Relaxed point defects in Cu2ZnSiTe3S (Cm)

Each is one defect in a periodic cell, named by the atoms that it adds and removes. Nearby atoms may have rearranged, and its site needn't be the most stable one. Unless it was free, the lattice is the bulk crystal's, which may come from another functional.

Sb in place of one Si atom (Cu12S6SbSi5Te18Zn6, charge -1), loosely relaxed in r2SCAN:
48
Lattice="-3.9901 -8.2367 5.7611 3.9901 -8.2367 -5.7611 8.2353 -4.1183 5.7612" pbc="T T T"
S 4.64 -8.202 -4.761
Te 6.075 -10.316 -1.573
Te 1.961 -10.298 -1.42
Te 1.993 -6.203 -1.422
Cu 0.095 -14.587 -0.123
Cu 0.103 -1.844 -0.083
Cu 4.088 -14.197 0.001
Cu 4.037 -10.515 0.013
Cu 8.067 -10.101 0.02
Cu 4.052 -5.937 0.049
Te 0.105 -12.409 1.226
Te 7.826 -12.382 1.156
Te 4.233 -8.237 1.228
Te 0.181 -4.057 1.199
S 3.904 -12.368 1.345
S -0.08 -8.241 1.318
S 8.057 -8.264 1.38
S 4.05 -4.083 1.366
Sb 10.533 -12.371 2.322
Zn 2.184 -16.438 2.649
Zn 1.929 -8.251 2.635
Si 6.417 -16.479 2.703
Si 2.186 -12.382 2.684
Zn 5.824 -12.37 2.719
Zn 10.092 -8.31 2.691
Si -1.809 -8.245 2.657
Si 6.315 -8.245 2.722
Si 2.273 -4.089 2.666
Te -1.871 -10.27 4.143
Te -1.865 -6.213 4.129
Te 2.134 -10.366 4.208
Te 2.106 -6.126 4.165
Te 6.185 -18.472 4.299
Te 6.145 -14.499 4.267
Te 2.102 -14.353 4.263
Te 6.16 -10.238 4.275
Te 6.203 -6.232 4.29
Cu 4.111 -14.656 5.825
Cu 8.15 -14.239 5.833
Cu 0.111 -10.499 5.763
Cu 8.181 -10.475 5.83
Cu 4.133 -10.08 5.81
Cu 4.103 -6.402 5.754
Te 4.297 -12.366 6.999
Te 0.4 -8.229 6.97
S 4.167 -8.231 7.125
Zn 6.191 -8.178 8.438
Zn 2.05 -12.344 8.49

Sb in place of one Si atom (Cu24S12SbSi11Te36Zn12, charge +1), relaxed in r2SCAN:
96
Lattice="-12.3105 0 -5.7612 0.1701 -8.2367 11.5222 0.1701 8.2367 11.5222" pbc="T T T"
S -12.107 0.003 -4.637
Zn -10.246 0.002 -3.139
Te -10.224 -2.108 -1.545
Te -10.224 2.113 -1.549
Cu -8.188 -1.834 -0.014
Cu -8.193 1.83 -0.015
Te -4.072 -0.004 1.101
Te -12.1 0 1.213
S -8.253 -0.001 1.335
Zn -10.231 -4.098 2.656
Si -9.995 0.003 2.672
Zn -6.268 0.003 2.685
Sb -1.76 0.001 2.704
Zn -10.233 4.102 2.655
Te -10.049 -6.221 4.185
Te -6.067 -2.121 4.222
Te -10.128 -1.992 4.229
Te -10.126 1.999 4.231
Te -6.066 2.127 4.221
Te -10.045 6.228 4.178
Te -2.037 -2.179 4.415
Te -2.03 2.184 4.415
Cu -12.09 -6.366 5.682
Cu -12.077 6.366 5.685
Cu -8.048 -5.951 5.759
Cu -8.102 -2.278 5.769
Cu 0.072 -2.299 5.802
Cu -4.107 -1.879 5.843
Cu -4.102 1.875 5.845
Cu -8.099 2.28 5.77
Cu 0.078 2.3 5.803
Cu -8.045 5.952 5.759
Te -3.841 -4.165 6.984
Te -12.012 -4.127 6.969
Te -7.929 0.001 6.963
Te -12.008 4.129 6.97
Te -3.843 4.162 6.987
S -8.148 -4.119 7.102
S 0.044 -4.142 7.128
S -4.083 -0.002 7.127
S -8.143 4.122 7.103
S 0.043 4.143 7.126
Si -9.902 -4.115 8.429
Zn -6.14 -4.099 8.437
Si -1.714 -4.112 8.437
Zn -10.192 0.004 8.428
Si -5.842 0.002 8.443
Zn -2.046 0.002 8.445
Si -9.896 4.123 8.428
Zn -6.138 4.105 8.444
Si -1.715 4.12 8.437
Te -5.974 -6.237 9.97
Te -1.869 -6.109 9.989
Te -10.033 -2.122 9.987
Te -1.885 -2.121 9.992
Te -5.959 -1.994 9.994
Te -5.956 1.998 9.997
Te -10.033 2.131 9.984
Te -1.884 2.129 9.988
Te -1.863 6.119 9.995
Te -5.973 6.251 9.971
Cu -3.941 -5.944 11.488
Cu -3.927 -2.28 11.526
Cu -8.002 -1.846 11.517
Cu 0.143 -1.85 11.531
Cu -8.003 1.845 11.514
Cu 0.142 1.85 11.53
Cu -3.921 2.285 11.524
Cu -3.936 5.942 11.486
Te -7.817 -4.131 12.696
Te -11.895 0.001 12.725
Te -3.75 0.002 12.712
Te -7.813 4.128 12.697
S -8.035 0.001 12.841
S -3.966 -4.125 12.859
S 0.105 0.001 12.855
S -3.964 4.126 12.86
Si -5.726 -4.117 14.176
Zn -1.958 -4.059 14.184
Si -9.781 0.002 14.163
Zn -6.018 -0.001 14.171
Si -1.645 0.001 14.173
Si -5.724 4.12 14.177
Zn -1.955 4.062 14.186
Te -5.846 -2.121 15.733
Te -1.781 -1.97 15.748
Te -5.85 2.124 15.732
Te -1.777 1.973 15.752
Cu 0.241 -2.271 17.289
Cu -3.822 -1.825 17.272
Cu -3.826 1.82 17.269
Cu 0.246 2.271 17.293
Te -7.68 0.002 18.453
S -3.843 -0.002 18.624
Si -5.603 0.004 19.928
Zn -1.833 0.002 19.957

Sb in place of one Si atom (Cu24S12SbSi11Te36Zn12, atomic moments summing to 0.7 μB), loosely relaxed in r2SCAN:
96
Lattice="-12.3105 0 -5.7612 0.1701 -8.2367 11.5222 0.1701 8.2367 11.5222" pbc="T T T"
S -11.905 0.002 -4.715
Zn -10.198 0 -3.148
Te -10.213 -2.101 -1.543
Te -10.215 2.111 -1.549
Cu -8.18 -1.82 -0.018
Cu -8.184 1.82 -0.02
Te -4.209 0.004 1.094
Te -12.108 0.002 1.204
S -8.278 0.001 1.343
Zn -10.219 -4.081 2.624
Sb -1.726 0.002 2.574
Zn -10.217 4.087 2.624
Si -10.017 0.005 2.669
Zn -6.294 0.002 2.681
Te -10.016 -6.2 4.136
Te -10.014 6.208 4.136
Te -6.058 -2.119 4.234
Te -10.126 -1.991 4.223
Te -10.122 2.001 4.227
Te -6.057 2.127 4.229
Te -2.023 -2.131 4.392
Te -2.016 2.135 4.392
Cu -12.036 -6.346 5.659
Cu -8.037 -5.955 5.749
Cu -12.032 6.347 5.663
Cu -8.099 -2.275 5.766
Cu 0.076 -2.297 5.796
Cu -4.085 -1.875 5.846
Cu -4.082 1.879 5.841
Cu -8.094 2.282 5.767
Cu 0.085 2.303 5.798
Cu -8.035 5.956 5.75
Te -3.843 -4.164 6.998
Te -12.005 -4.131 6.97
Te -7.928 0.003 6.966
Te -12.003 4.134 6.973
Te -3.843 4.165 7.001
S -8.15 -4.121 7.091
S 0.036 -4.139 7.128
S -4.078 0.002 7.122
S -8.145 4.125 7.095
S 0.038 4.144 7.127
Si -9.898 -4.124 8.422
Zn -6.141 -4.112 8.425
Si -1.719 -4.126 8.448
Zn -10.192 0.007 8.433
Si -5.829 0.004 8.438
Zn -2.045 0.002 8.44
Si -9.893 4.135 8.424
Zn -6.137 4.119 8.431
Si -1.717 4.136 8.447
Te -5.973 6.25 9.949
Te -5.974 -6.237 9.952
Te -1.844 -6.12 10.02
Te -10.024 -2.126 9.983
Te -1.88 -2.121 9.993
Te -5.951 -1.997 9.983
Te -5.944 2.004 9.988
Te -10.022 2.138 9.981
Te -1.875 2.132 9.988
Te -1.844 6.133 10.022
Cu -3.943 -5.945 11.479
Cu -3.921 -2.287 11.526
Cu -7.991 -1.851 11.511
Cu 0.148 -1.854 11.535
Cu -7.989 1.854 11.51
Cu 0.149 1.855 11.535
Cu -3.911 2.293 11.525
Cu -3.941 5.952 11.479
Te -7.79 -4.142 12.684
Te -11.883 0.003 12.723
Te -3.737 0.002 12.704
Te -7.789 4.143 12.687
S -8.012 0.002 12.827
S -3.95 -4.132 12.858
S 0.11 0.001 12.853
S -3.952 4.137 12.857
Si -9.759 0.002 14.149
Si -5.706 -4.125 14.176
Zn -1.949 -4.111 14.21
Zn -5.998 0.003 14.17
Si -1.637 0.002 14.179
Si -5.706 4.133 14.177
Zn -1.948 4.113 14.212
Te -5.826 -2.122 15.731
Te -1.766 -1.982 15.735
Te -1.762 1.986 15.74
Te -5.829 2.131 15.729
Cu 0.246 -2.27 17.288
Cu -3.797 -1.827 17.271
Cu -3.799 1.828 17.266
Cu 0.253 2.276 17.29
Te -7.64 0.001 18.442
S -3.805 0.002 18.618
Si -5.57 0.004 19.913
Zn -1.811 0.005 19.97
